Relaxed structures: amorphous SiO2/HfO2 with an oxide layer of 75% Tl and 25% Sn

Each slab has the added oxide between SiO2 below and HfO2 above. Learned potentials melted, quenched and relaxed it. DFT then relaxed only its middle, for up to 12 steps.

A slab (Hf24O103Si24Sn2Tl6), relaxed in r2SCAN:
159
Lattice="10.5 0 0 0 10.5 0 0 0 29" pbc="T T F"
O 1.71 0.561 5.089
O 2.025 3.406 5.217
O 8.828 3.955 5.528
O 2.77 6.049 5.479
O 9.518 6.581 5.469
O 4.935 7.755 5.592
O 2.35 8.626 5.597
O 10.242 9.147 5.563
Si 1.447 2 5.81
O 10.325 1.927 5.933
Si 1.227 9.735 5.933
O 7.623 1.511 6.038
Si 3.375 7.465 6.048
O 7.717 8.217 6.144
Si 2.111 4.739 6.193
Si 8.882 2.516 6.305
Si 9.522 5.212 6.312
Si 9.323 7.994 6.251
Si 6.15 8.318 6.564
O 0.576 4.932 6.691
O 5.924 9.937 6.656
Si 6.875 0.625 7.204
O 2.175 1.933 7.268
O 3.033 4.495 7.489
O 1.116 10.161 7.522
O 8.635 5.38 7.679
O 3.365 7.484 7.673
O 9.944 7.774 7.758
O 8.842 2.826 7.903
O 5.944 7.46 7.944
O 8.086 10.448 8.049
O 5.98 1.523 8.196
Si 1.67 0.915 8.42
Si 8.258 4.146 8.655
Si 4.543 7.228 8.762
O 6.67 3.954 8.878
Si 3.433 4.461 9.028
Si 5.793 2.635 9.339
O 4.278 3.135 9.343
Si 9.9 8.12 9.315
O 0.814 1.961 9.384
O 4.335 5.754 9.381
O 2.73 0.285 9.454
O 10.216 9.733 9.506
Si 8.603 9.993 9.509
O 8.313 8.371 9.732
O 2.079 4.337 9.906
O 4.409 8.252 10.024
O 8.906 4.403 10.112
O 0.297 7.163 10.244
Si 1.426 2.986 10.514
O 8.181 0.505 10.656
O 6.047 1.889 10.769
Si 2.518 0.562 11.047
O 2.543 2.149 11.345
Si 4.605 9.005 11.445
O 6.096 9.643 11.432
Si 6.794 0.623 11.497
O 0.322 3.421 11.58
Si 9.46 4.282 11.627
O 1.114 10.498 11.594
O 3.748 10.345 11.739
Si 0.253 7.051 11.88
O 9.811 5.773 12.223
O 1.728 6.89 12.544
O 10.123 8.442 12.454
O 8.504 3.503 12.647
O 4.093 8.062 12.683
Si 0.453 9.803 12.89
O 7.16 0.876 13.025
Si 2.666 7.868 13.492
O 9.975 0.313 13.668
O 1.759 9.224 13.712
Sn 8.67 1.916 13.836
O 2.995 7.275 14.953
O 7.261 2.372 15.198
Tl 9.236 5.258 15.312
Tl 5.681 0.584 15.364
O 9.812 2.53 15.399
Tl 9.123 8.734 15.687
Tl 1.785 2.117 15.78
Tl 5.807 7.281 16.143
O 0.733 5.743 16.399
O 7.835 0.137 16.689
Sn 1.918 7.342 16.656
O 0.874 9.053 16.66
Hf 8.386 2.107 16.869
Tl 4.323 4.305 17.319
O 6.874 3.06 17.92
O 1.984 3.241 17.965
O 3.144 8.353 17.951
O 9.447 3.565 18.076
O 9.686 1.022 18.223
O 2.391 6.019 18.226
O 6.29 5.965 18.226
O 5.947 8.692 18.237
O 2.507 0.547 18.348
O 5.832 0.694 18.421
O 9.417 6.06 18.425
O 9.343 8.922 18.378
Hf 0.733 4.8 18.496
Hf 0.642 10.027 18.493
Hf 7.575 9.926 18.68
Hf 7.817 4.766 18.784
Hf 4.248 9.928 18.792
O 4.302 3.173 19.492
Hf 2.498 2.17 19.712
Hf 6.005 2.174 19.811
Hf 5.968 7.254 19.846
O 0.917 8.502 19.755
Hf 9.591 2.22 19.931
Hf 2.671 7.235 19.864
Hf 9.509 7.463 19.863
O 0.732 3.367 20.084
O 7.668 8.474 20.124
O 7.793 0.767 20.212
O 7.79 3.342 20.238
O 4.264 8.584 20.234
O 0.705 0.776 20.271
O 4.199 0.799 20.348
O 0.795 6.019 20.26
O 4.29 6.053 20.32
O 7.733 6.017 20.375
O 2.505 1.921 21.97
O 6.005 1.929 21.976
O 9.499 1.925 21.964
O 2.514 7.17 21.965
O 6.02 7.177 21.969
O 9.504 7.171 21.96
O 2.51 4.643 22.166
O 6.009 4.649 22.172
O 9.509 4.643 22.162
O 2.512 9.894 22.157
O 6.01 9.898 22.165
O 9.507 9.898 22.154
Hf 0.758 0.51 22.443
Hf 7.758 0.517 22.45
Hf 0.759 5.756 22.447
Hf 4.26 0.513 22.456
Hf 4.26 5.761 22.455
Hf 7.762 5.764 22.451
Hf 2.512 8.424 23.548
Hf 9.51 8.425 23.544
Hf 2.506 3.172 23.558
Hf 6.007 3.179 23.562
Hf 9.506 3.173 23.554
Hf 6.015 8.426 23.554
O 0.751 1.876 23.919
O 4.253 1.879 23.932
O 7.758 1.883 23.927
O 0.76 7.128 23.914
O 4.265 7.129 23.924
O 7.77 7.133 23.926
O 0.757 4.319 23.982
O 4.254 4.322 23.986
O 7.759 4.327 23.983
O 0.761 9.57 23.969
O 4.26 9.57 23.978
O 7.763 9.576 23.976

A slab (Hf24O103Si24Sn2Tl6), relaxed in r2SCAN:
159
Lattice="10.5 0 0 0 10.5 0 0 0 29" pbc="T T F"
O 8.546 9.016 5.073
O 9.991 1.163 5.27
O 8.214 6.169 5.302
O 1.482 3.083 5.698
O 9.409 3.753 5.715
Si 7.879 7.685 5.836
Si 9.007 10.452 5.824
O 6.736 4.058 5.898
O 7.59 0.715 6.041
O 2.165 5.665 5.981
O 6.249 7.796 5.991
Si 10.462 2.546 6.059
Si 8.198 4.75 6.145
O 4.088 3.887 6.319
O 3.49 7.952 6.285
Si 2.477 4.132 6.466
O 5.176 10.099 6.507
Si 4.969 8.501 6.729
Si 5.566 3.624 6.947
Si 2.273 7.023 6.88
O 0.841 7.789 6.929
Si 6.334 0.602 7.059
O 9.816 9.944 7.149
O 5.664 2.043 7.259
O 8.616 7.689 7.274
O 10.492 2.224 7.641
Si 10.016 8.405 7.65
O 8.33 4.993 7.762
O 2.137 4.033 8.051
O 5.89 4.426 8.346
O 4.992 8.235 8.318
O 6.987 0.029 8.424
O 2.608 6.528 8.405
Si 7.31 4.896 9.026
O 10.427 7.967 9.14
Si 10.423 1.832 9.185
Si 2.319 5.152 9.214
O 8.876 1.518 9.482
O 2.622 9.202 9.5
O 0.952 0.653 9.599
Si 7.878 0.315 9.729
O 7.176 6.424 9.704
Si 4.126 8.567 9.655
O 8.713 9.49 9.991
O 0.249 3.054 10.132
O 3.433 4.481 10.194
O 1.042 5.444 10.187
O 4.939 9.839 10.245
O 7.733 3.982 10.296
Si 9.836 8.492 10.525
Si 1.725 10.078 10.53
O 4.105 7.407 10.757
O 7.044 0.491 11.104
Si 0.494 4.247 11.155
Si 7.464 7.024 11.202
O 0.559 9.209 11.305
O 9.045 7.417 11.408
Si 5.95 9.858 11.477
O 3.991 2.319 11.721
Si 3.314 3.789 11.667
O 6.603 8.353 11.687
O 2.574 0.146 11.791
Si 8.038 4.298 11.901
O 9.672 4.602 11.982
O 1.728 3.757 12.108
O 7.267 5.758 12.204
Si 3.75 0.954 12.598
Hf 3.805 6.782 12.63
O 4.032 4.795 12.693
O 5.086 10.468 12.714
O 7.63 3.256 13.004
O 2.069 7.176 13.178
O 3.369 1.343 14.09
O 4.861 7.303 14.153
Tl 1.141 8.937 14.22
Tl 5.745 3.929 14.502
Tl 7.425 0.501 14.841
Tl 7.907 7.265 15.195
Tl 9.164 3.998 15.305
Tl 2.505 4.349 15.382
O 3.521 9.426 15.49
Hf 3.794 0.808 16.026
O 5.644 1.762 15.984
Hf 4.656 7.85 16.034
O 5.998 5.998 16.149
O 6.278 9.014 16.067
O 2.397 2.236 16.462
O 10.045 3.24 17.485
O 3.043 7.766 17.591
O 4.905 3.814 17.721
O 7.486 3.8 17.706
O 8.201 7.751 17.686
O 0.081 0.232 17.769
O 2.583 0.158 17.799
O 5.125 0.242 17.823
O 7.728 0.443 17.816
Hf 1.063 2.023 17.995
Hf 6.218 2.096 17.991
Sn 6.242 5.454 18.049
O 0.552 7.015 18.013
O 1.898 4.354 18.058
O 5.543 7.467 18.09
Sn 6.63 9.197 18.096
Hf 1.31 9.038 18.152
Si 1.113 5.632 18.721
Hf 8.934 3.632 19.207
Hf 9.117 0.302 19.331
Hf 3.646 3.84 19.29
Hf 9.125 7.29 19.323
Hf 3.823 0.321 19.414
Hf 3.946 7.477 19.415
O 4.841 2.125 19.525
O 10.195 5.31 19.469
O 4.781 5.562 19.54
O 10.244 9.008 19.51
O 7.637 5.663 19.616
O 10.148 2.023 19.662
O 2.325 2.145 19.678
O 7.566 2.123 19.748
O 2.268 5.933 19.833
O 2.381 9.084 19.821
O 7.719 9.111 19.823
O 4.969 9.192 19.766
O 3.491 0.376 21.457
O 8.743 0.378 21.466
O 3.489 3.88 21.459
O 8.74 3.881 21.466
O 3.491 7.379 21.457
O 8.742 7.377 21.465
O 0.963 0.383 21.657
O 6.215 0.385 21.657
O 0.961 3.883 21.654
O 6.214 3.884 21.657
O 0.964 7.382 21.656
O 6.216 7.384 21.659
Hf 2.077 2.134 21.942
Hf 7.329 2.134 21.949
Hf 2.078 5.633 21.942
Hf 2.079 9.133 21.942
Hf 7.331 9.134 21.95
Hf 7.33 5.634 21.951
Hf 4.742 0.382 23.043
Hf 9.995 0.382 23.049
Hf 4.742 3.883 23.043
Hf 9.995 3.882 23.048
Hf 4.742 7.383 23.044
Hf 9.995 7.382 23.048
O 3.447 2.131 23.413
O 8.699 2.134 23.422
O 3.449 5.634 23.414
O 8.7 5.634 23.424
O 3.449 9.131 23.415
O 8.701 9.13 23.423
O 0.64 2.134 23.47
O 5.888 2.133 23.47
O 0.642 5.632 23.469
O 5.889 5.633 23.471
O 0.641 9.134 23.469
O 5.889 9.135 23.47

A slab (Hf24O103Si24Sn2Tl6), relaxed in r2SCAN:
159
Lattice="10.5 0 0 0 10.5 0 0 0 29" pbc="T T F"
O 1.194 2.421 5.111
O 9.444 0.815 5.471
O 3.773 2.955 5.537
O 1.853 4.984 5.494
O 1.628 7.661 5.589
O 5.391 8.342 5.745
Si 2.246 3.444 5.829
O 3.962 6.274 5.815
O 7.312 9.922 5.77
O 5.031 0.62 5.885
Si 0.433 1.247 5.933
O 1.341 10.381 5.89
O 9.752 8.802 6.06
Si 2.404 6.354 6.184
O 6.418 5.698 6.316
Si 0.856 8.887 6.327
Si 8.786 10.09 6.323
Si 4.861 2.137 6.444
Si 5.823 9.786 6.359
O 6.269 3.005 6.455
Si 5.295 6.881 6.459
Si 6.443 4.4 7.308
O 0.125 1.775 7.436
O 2.088 3.343 7.428
O 2.34 6.485 7.813
O 1.108 8.76 7.925
O 8.699 10.322 7.938
O 4.353 1.982 7.995
O 5.719 9.681 7.988
O 5.27 7.155 8.061
O 5.158 4.375 8.304
O 7.704 4.504 8.339
Si 0.986 2.712 8.416
Si 1.553 7.498 8.827
Si 5.941 8.342 8.916
Si 4.526 3.116 9.129
O 0.121 3.906 9.064
O 0.201 6.675 9.192
O 7.543 8.482 9.361
Si 8.336 9.948 9.448
O 1.192 1.627 9.633
O 3.178 3.56 9.891
Si 0.154 5.255 9.947
Si 7.832 4.488 9.992
O 7.274 0.478 10.111
O 2.354 7.874 10.13
O 5.505 2.486 10.238
O 5.097 8.51 10.275
O 9.747 10.171 10.262
O 7.978 2.972 10.599
O 6.532 5.208 10.65
O 9.159 5.213 10.577
Si 0.508 0.621 10.724
Si 6.84 1.835 10.855
O 1.457 5.213 10.914
O 1.771 10.149 11.157
Si 2.761 4.292 11.297
Si 2.032 8.597 11.55
O 4.107 5.137 11.746
Si 5.007 8.444 11.879
Si 5.672 5.494 12.001
O 0.306 1.401 12.121
O 0.722 7.949 12.231
O 3.442 8.401 12.326
O 4.044 0.997 12.38
O 6.617 1.553 12.441
O 5.739 7.087 12.368
O 2.318 3.353 12.486
O 8.73 6.912 12.74
O 5.803 9.593 12.662
Si 5.422 0.621 13.095
Hf 2.23 1.299 13.088
Tl 9.567 3.47 13.149
O 6.419 4.923 13.327
Si 10.266 7.152 13.281
O 0.483 5.75 13.747
O 1.974 10.145 14.035
Sn 7.49 6.412 14.213
O 5.361 0.704 14.721
Tl 3.142 4.655 14.719
O 10.032 7.838 14.733
O 2.824 2.223 14.825
Tl 3.345 8.354 15.262
Tl 10.436 10.142 15.3
O 8.598 5.411 15.501
O 6.588 7.493 15.534
Hf 0.04 5.962 15.786
Sn 3.904 1.139 16.028
O 1.053 4.276 16.16
O 1.475 7.202 16.489
O 2.537 0.007 16.838
Tl 7.47 0.628 16.783
Tl 6.657 3.999 16.945
O 4.918 1.906 17.519
Hf 6.675 7.719 17.532
O 8.314 8.947 17.506
O 5.407 9.183 17.761
O 10.273 5.742 17.94
O 5.48 6.037 17.865
O 10.445 2.142 17.975
Hf 1.101 3.935 18.127
O 0.464 9.249 18.249
Hf 1.396 0.624 18.436
Hf 1.337 7.306 18.435
O 2.473 2.53 18.509
O 2.411 5.407 18.718
O 3.081 7.832 19.119
O 8.113 3.885 19.179
O 7.969 7.21 19.205
O 8.221 0.466 19.299
Hf 9.186 9.153 19.295
Hf 4.284 5.899 19.42
Hf 4.247 2.09 19.458
Hf 4.431 9.312 19.519
O 2.99 0.3 19.569
Hf 9.178 2.159 19.577
Hf 9.069 5.61 19.6
O 4.954 3.979 19.886
O 5.451 0.552 20.033
O 0.09 3.991 19.984
O 10.482 7.387 20.002
O 0.147 0.587 20.062
O 5.398 7.544 20.063
O 9.386 2.243 21.648
O 4.135 5.744 21.649
O 9.385 5.744 21.647
O 4.135 9.242 21.648
O 9.385 9.245 21.647
O 4.136 2.241 21.65
O 1.414 2.236 21.845
O 6.663 2.237 21.845
O 1.413 5.734 21.844
O 6.664 5.735 21.846
O 1.413 9.236 21.844
O 6.663 9.236 21.844
Hf 0.3 0.486 22.133
Hf 5.55 0.485 22.132
Hf 0.301 3.986 22.133
Hf 5.551 3.987 22.134
Hf 0.301 7.486 22.131
Hf 5.551 7.486 22.133
Hf 2.886 2.235 23.235
Hf 8.137 2.236 23.234
Hf 2.886 5.735 23.234
Hf 8.137 5.736 23.233
Hf 2.886 9.234 23.232
Hf 8.136 9.236 23.233
O 4.182 0.487 23.605
O 9.432 0.49 23.606
O 4.181 3.99 23.605
O 9.432 3.991 23.603
O 4.181 7.49 23.606
O 9.432 7.491 23.603
O 1.741 0.485 23.659
O 6.991 0.486 23.657
O 1.74 3.984 23.659
O 6.991 3.986 23.661
O 1.741 7.484 23.657
O 6.992 7.485 23.658

A slab (Hf24O103Si24Sn2Tl6), relaxed in r2SCAN:
159
Lattice="10.5 0 0 0 10.5 0 0 0 29" pbc="T T F"
O 4.05 3.231 5.074
O 6.595 4.036 5.146
O 1.349 4.02 5.326
O 7.47 6.649 5.337
O 6.12 1.372 5.483
O 5.039 7.69 5.492
O 3.249 5.728 5.556
Si 5.555 2.891 5.658
O 9.084 4.483 5.745
O 6.96 9.418 5.693
Si 2.902 4.169 5.806
Si 7.578 5.099 5.911
Si 6.583 7.89 5.973
O 8.576 0.774 6.165
Si 0.034 3.964 6.311
Si 3.808 7.034 6.321
Si 7.029 0.372 6.419
O 2.605 8.134 6.43
O 0.008 2.388 6.698
O 0.534 10.145 6.662
Si 9.966 0.881 6.975
O 5.448 2.96 7.265
Si 1.488 8.949 7.316
O 2.979 3.756 7.397
O 6.995 5.216 7.446
O 0.316 5.029 7.502
O 6.71 7.757 7.597
O 4.504 6.445 7.695
O 0.514 7.755 7.872
O 6.599 0.377 8.044
Si 4.164 3.02 8.222
Si 6.077 6.374 8.164
O 2.411 9.719 8.402
O 9.461 0.794 8.505
Si 0.559 6.25 8.513
O 3.743 1.508 8.63
Si 2.64 0.482 9.393
O 4.827 3.772 9.508
O 1.569 5.596 9.643
O 6.108 6.285 9.745
O 9.922 6.536 9.707
Si 6.993 0.43 9.755
O 1.091 0.79 9.941
Si 9.95 1.09 9.982
O 7.731 3.832 10.025
O 6.24 1.785 10.356
Si 6.184 3.438 10.375
O 8.508 0.44 10.528
O 9.964 2.595 10.498
O 6.385 9.604 10.514
O 3.471 0.112 10.718
Si 0.375 5.797 10.822
Si 8.847 3.553 11.214
Si 5.501 6.07 11.224
O 3.891 6.052 11.315
O 5.917 4.521 11.639
O 9.837 4.813 11.553
O 2.82 8.308 11.762
O 6.124 7.358 12.048
Si 6.296 9.007 12.044
O 1.244 6.324 12.07
Si 3.39 9.767 12.083
Si 2.789 6.783 12.253
O 8.241 3.052 12.582
O 4.907 9.635 12.677
O 7.542 9.47 12.983
O 2.324 10.444 13.081
Tl 0.657 2.703 13.305
O 10.123 10.367 13.459
Tl 6.213 2.015 13.681
O 3.204 6.524 13.783
Si 8.658 9.935 14.125
Si 1.112 10.088 14.147
Tl 7.9 5.266 14.242
O 1.151 8.589 14.687
O 8.063 0.712 14.942
O 8.935 8.712 15.134
Sn 3.216 5.24 15.242
O 1.423 0.689 15.296
O 2.072 3.652 15.281
O 10.116 2.868 15.528
O 5.104 5.241 15.651
O 9.958 5.891 15.744
O 7.037 3.168 15.918
Tl 3.679 8.798 15.94
Hf 10.387 7.769 16.175
Sn 8.58 2.068 16.435
O 4.384 2.389 16.386
Hf 2.525 1.798 16.56
O 1.956 5.96 16.557
Hf 0.349 4.374 16.698
Hf 5.498 3.842 17.032
O 1.472 8.332 17.352
Tl 7.106 9.248 17.385
O 3.063 0.248 17.64
O 9.08 3.77 17.703
O 1.545 2.923 17.85
O 9.279 7.888 17.903
O 8.568 0.889 18.003
O 3.897 4.661 18.194
Hf 2.215 6.546 18.53
O 3.758 7.827 18.459
O 0.596 5.22 18.667
O 6.47 3.988 18.874
Hf 2.057 9.573 18.908
O 0.654 0.295 19.34
Hf 8.527 4.053 19.596
Hf 1.531 3.69 19.742
O 1.023 7.774 19.72
O 6.173 9.312 19.683
Tl 5.374 1.071 19.824
Hf 9.382 0.865 19.901
Hf 9.55 7.707 19.868
O 10.306 2.837 19.996
Hf 4.72 4.506 20.033
Hf 4.846 8.061 20.125
O 5.56 6.204 20.24
O 2.803 5.603 20.334
O 8.568 5.961 20.32
O 3.131 2.799 20.436
O 8.755 9.481 20.389
O 7.956 2.353 20.486
O 3.255 9.435 20.495
O 4.333 0.743 22.117
O 9.582 0.744 22.11
O 4.33 4.239 22.117
O 9.58 4.241 22.112
O 4.328 7.738 22.111
O 9.578 7.739 22.105
O 1.803 0.743 22.311
O 7.05 0.739 22.307
O 1.8 4.24 22.311
O 7.049 4.238 22.31
O 1.797 7.74 22.3
O 7.048 7.739 22.3
Hf 2.917 2.492 22.601
Hf 8.166 2.489 22.594
Hf 2.914 5.992 22.595
Hf 8.164 5.99 22.589
Hf 2.914 9.489 22.593
Hf 8.164 9.489 22.587
Hf 0.327 0.739 23.698
Hf 5.579 0.737 23.702
Hf 0.325 4.24 23.7
Hf 5.578 4.238 23.703
Hf 0.325 7.74 23.692
Hf 5.577 7.737 23.695
O 1.471 2.49 24.125
O 4.28 2.493 24.081
O 6.723 2.486 24.121
O 9.528 2.492 24.072
O 1.47 5.993 24.119
O 4.278 5.993 24.072
O 6.722 5.99 24.117
O 9.527 5.995 24.068
O 1.472 9.487 24.117
O 4.28 9.488 24.067
O 6.723 9.485 24.117
O 9.529 9.491 24.062

A slab (Hf24O103Si24Sn2Tl6), relaxed in r2SCAN:
159
Lattice="10.5 0 0 0 10.5 0 0 0 29" pbc="T T F"
O 5.556 5.339 5.245
O 2.915 6.08 5.272
O 3.831 10.454 5.285
O 4.749 7.971 5.366
O 6.627 9.704 5.388
O 1.243 9.675 5.519
O 7.293 3.114 5.797
Si 4.431 6.442 5.75
O 9.223 9.119 5.787
Si 5.069 9.499 5.824
O 1.045 4.351 5.906
O 0.517 7.113 5.904
Si 2.395 0.167 6.083
O 1.891 1.73 6.137
O 9.864 2.401 6.209
Si 6.113 4.17 6.243
Si 1.555 5.878 6.161
Si 0.204 8.68 6.296
Si 7.862 9.688 6.465
Si 0.844 2.901 6.642
O 4.822 3.277 6.716
Si 8.362 2.306 6.775
O 8.015 0.734 6.954
O 4.457 6.346 7.365
O 5.171 9.845 7.423
O 6.718 4.893 7.582
O 2.683 10.059 7.569
O 1.917 5.953 7.743
O 7.599 8.615 7.68
O 0.293 8.938 7.903
O 8.348 3.036 8.245
Si 4.509 2.993 8.295
O 0.941 3.118 8.255
Si 3.371 5.82 8.427
Si 4.021 10.445 8.405
O 3.85 1.557 8.494
Si 7.117 3.914 8.826
O 3.652 4.265 8.845
O 5.879 2.936 9.132
O 8.265 6.718 9.176
Si 7.843 8.259 9.206
O 9.853 4.692 9.505
Si 0.175 9.025 9.516
Si 0.695 3.834 9.714
O 3.368 6.729 9.76
O 9.09 9.018 9.878
O 4.252 9.876 9.907
O 0.564 0.02 10.063
O 6.524 8.571 10.068
Si 8.73 5.579 10.193
O 0.988 7.758 10.153
O 7.432 4.603 10.252
O 1.601 5.011 10.408
Si 2.017 6.584 10.682
O 6.353 0.679 10.825
O 0.661 2.584 10.768
Si 5.633 9.723 10.762
Si 10.451 1.15 11.088
O 8.857 1.489 11.081
O 9.172 6.138 11.608
Si 7.504 1.129 11.926
O 2.375 6.739 12.239
O 5.443 9.246 12.325
O 10.115 8.465 12.458
O 0.302 0.582 12.583
O 7.858 10.236 12.69
Si 9.106 7.236 12.79
O 7.544 7.707 12.884
O 6.965 2.171 13.02
Tl 5.783 5.564 12.997
Tl 3.632 1.151 13.117
Si 6.823 9.129 13.257
Si 0.218 9.659 13.398
O 1.756 9.286 13.797
O 9.568 6.464 14.087
Hf 2.545 7.506 14.063
O 9.833 9.694 14.717
O 4.314 7.692 14.772
O 6.601 9.367 14.813
Tl 10.11 2.749 14.852
O 6.467 4.336 14.906
O 4.728 1.682 15.059
Hf 6.493 2.36 15.067
O 1.521 6.558 15.419
O 8.092 1.35 15.734
O 7.203 6.89 15.771
Hf 10.106 6.402 15.966
Hf 5.681 8.111 16.27
Hf 8.623 10.034 16.277
Tl 3.314 4.298 16.415
Tl 2.034 0.581 16.471
O 9.079 4.718 16.553
Sn 6.966 5.165 16.709
O 0.836 2.831 17.031
O 9.449 7.876 17.073
O 5.138 6.236 17.244
O 6.455 3.274 17.323
O 7.122 9.227 17.348
O 10.082 0.003 17.453
O 4.659 9.132 17.779
O 0.287 5.881 17.981
Hf 10.226 3.861 18.221
O 7.34 6.093 18.57
O 2.041 9.822 18.657
O 3.244 5.002 18.845
Hf 9.045 7.045 18.867
O 7.655 0.951 19.012
O 8.576 3.624 19.216
Hf 5.02 6.095 19.249
Hf 0.116 9.834 19.22
Hf 6.91 2.749 19.289
Hf 6.797 9.729 19.296
Tl 2.816 2.42 19.468
Sn 1.735 6.106 19.538
O 8.647 8.82 19.494
Hf 3.747 9.348 19.486
O 3.269 7.395 19.61
O 5.196 0.445 19.913
O 0.668 4.388 19.938
O 0.366 7.657 19.899
O 0.249 0.998 20.042
O 5.606 4.284 19.953
O 5.638 7.988 19.966
O 1.715 2.57 21.61
O 6.965 2.571 21.608
O 1.716 6.071 21.612
O 6.966 6.072 21.609
O 1.719 9.565 21.614
O 6.967 9.568 21.61
O 4.438 2.579 21.803
O 9.688 2.569 21.802
O 4.437 6.081 21.805
O 9.689 6.074 21.805
O 4.438 9.576 21.805
O 9.69 9.57 21.805
Hf 0.304 0.821 22.092
Hf 5.553 0.826 22.091
Hf 0.303 4.322 22.092
Hf 5.553 4.329 22.091
Hf 0.307 7.822 22.097
Hf 5.556 7.827 22.094
Hf 2.968 2.577 23.193
Hf 8.216 2.57 23.192
Hf 2.968 6.077 23.197
Hf 8.219 6.071 23.194
Hf 2.971 9.575 23.198
Hf 8.219 9.57 23.194
O 1.672 0.827 23.567
O 4.114 0.828 23.616
O 6.921 0.825 23.566
O 9.363 0.82 23.616
O 1.672 4.327 23.567
O 4.114 4.328 23.617
O 6.922 4.325 23.566
O 9.363 4.319 23.615
O 1.677 7.821 23.573
O 4.12 7.829 23.624
O 6.926 7.822 23.568
O 9.368 7.822 23.622

A slab (Hf24O103Si24Sn2Tl6), relaxed in r2SCAN:
159
Lattice="10.5 0 0 0 10.5 0 0 0 29" pbc="T T F"
O 7.792 6.409 5.328
O 9.318 0.576 5.441
O 5.131 6.697 5.436
O 4.4 3.028 5.518
O 6.5 4.325 5.481
O 0.735 9.336 5.465
O 9.634 3.344 5.612
O 1.735 3.892 5.703
O 2.828 7.731 5.725
O 7.236 1.981 5.767
O 10.344 5.91 5.819
Si 6.416 5.857 5.903
Si 8.843 1.992 6.102
Si 5.953 2.95 6.083
O 9.013 8.357 6.081
Si 0.259 4.372 6.222
Si 9.833 9.723 6.178
Si 9.035 6.769 6.283
Si 2.049 9.017 6.323
Si 3.193 3.701 6.431
O 2.794 10.474 6.43
Si 3.943 6.858 6.538
O 3.531 5.275 6.912
O 6.294 5.914 7.532
O 3.059 2.506 7.553
O 9.304 1.963 7.671
O 5.747 2.725 7.672
Si 2.815 0.906 7.783
O 0.318 4.396 7.85
O 4.352 7.884 7.775
O 1.593 8.544 7.806
O 9.842 10.011 7.778
O 8.743 6.346 7.856
Si 10.226 0.905 8.505
O 1.346 0.961 8.474
Si 7.461 5.685 8.634
O 3.918 0.04 8.668
O 7.516 4.09 8.951
Si 4.198 8.94 9.036
Si 6.37 2.965 9.169
O 1.444 6.378 9.191
Si 0.762 4.889 9.329
Si 1.472 7.967 9.293
O 7.202 1.698 9.756
O 2.92 8.433 9.937
O 9.69 0.83 10.02
O 7.301 6.495 9.987
O 5.521 8.898 9.97
O 1.718 3.873 10.066
O 0.243 8.622 10.109
O 5.283 3.393 10.305
O 9.986 5.188 10.324
O 8.078 9.269 10.715
Si 8.476 1.616 10.769
O 9.194 2.957 11.205
Si 6.552 8.923 11.223
Tl 1.856 1.738 11.269
Si 9.603 8.839 11.261
Si 7.839 6.584 11.509
Si 9.581 4.415 11.71
O 9.236 7.359 11.824
Si 4.854 3.281 11.909
Tl 2.443 5.487 11.892
O 8.167 5.156 12.135
O 6.628 7.52 12.084
O 7.971 0.992 12.151
O 3.3 3.324 12.221
O 5.978 9.91 12.367
O 5.452 1.883 12.482
O 10.222 9.712 12.451
Tl 3.11 8.778 12.692
O 5.473 4.533 12.761
Si 6.574 0.824 12.927
O 0.175 4.436 12.895
O 7.518 3.484 13.89
Si 6.23 4.403 14.203
O 9.81 1.57 14.336
O 3.735 6.92 14.345
Hf 0.337 10.24 14.284
O 6.847 0.788 14.517
O 1.798 1.186 14.511
Tl 0.869 3.183 14.745
O 6.595 5.902 14.721
O 1.459 8.551 14.678
Tl 9.159 6.134 14.762
Sn 8.169 2.173 15.184
Sn 5.51 7.607 15.176
Tl 4.039 0.625 15.264
O 5.485 3.625 15.433
Hf 2.22 6.926 15.629
O 2.049 4.768 15.697
O 9.58 9.741 15.7
O 9.309 3.772 15.849
O 3.536 7.402 16.984
O 7.516 2.164 17.159
O 0.528 7.51 17.176
O 7.902 7.638 17.172
O 3.908 2.32 17.37
O 0.678 2.382 17.374
Hf 5.668 3.574 17.421
Hf 9.468 8.778 17.389
Hf 2.293 3.883 17.733
O 0.465 4.838 17.693
O 7.244 4.827 17.836
Hf 9.228 3.867 17.89
O 4.306 4.909 17.855
O 9.286 0.045 18.501
O 2.266 0.095 18.602
O 5.746 0.078 18.69
Hf 3.97 1.058 18.942
Hf 7.432 1.072 18.928
Hf 0.621 1.162 18.895
Hf 7.606 6.593 18.855
Hf 3.843 6.701 18.853
Hf 0.561 6.441 18.955
O 2.303 5.313 19.155
O 5.86 2.572 19.312
O 9.229 5.383 19.252
O 5.751 7.371 19.308
O 9.224 2.479 19.375
O 2.274 2.555 19.419
O 2.223 7.783 19.439
O 9.325 7.878 19.359
O 0.518 1.365 21.031
O 4.016 1.367 21.031
O 7.516 1.367 21.032
O 0.518 6.617 21.023
O 4.019 6.618 21.023
O 7.52 6.618 21.024
O 0.518 3.892 21.221
O 4.015 3.892 21.218
O 7.517 3.894 21.22
O 0.518 9.144 21.221
O 4.023 9.145 21.22
O 7.521 9.147 21.217
Hf 2.266 2.775 21.513
Hf 5.766 2.778 21.51
Hf 9.266 2.777 21.512
Hf 2.27 8.029 21.503
Hf 5.771 8.029 21.504
Hf 9.268 8.029 21.506
Hf 0.519 0.112 22.614
Hf 4.021 0.113 22.614
Hf 7.52 0.113 22.614
Hf 0.519 5.365 22.608
Hf 4.017 5.365 22.606
Hf 7.518 5.366 22.608
O 2.266 1.406 22.989
O 5.763 1.41 22.987
O 9.27 1.408 22.987
O 2.269 4.216 23.038
O 5.766 4.22 23.032
O 9.267 4.218 23.035
O 2.267 6.658 22.976
O 5.768 6.661 22.978
O 9.271 6.659 22.98
O 2.271 9.463 23.034
O 5.773 9.466 23.036
O 9.266 9.464 23.038
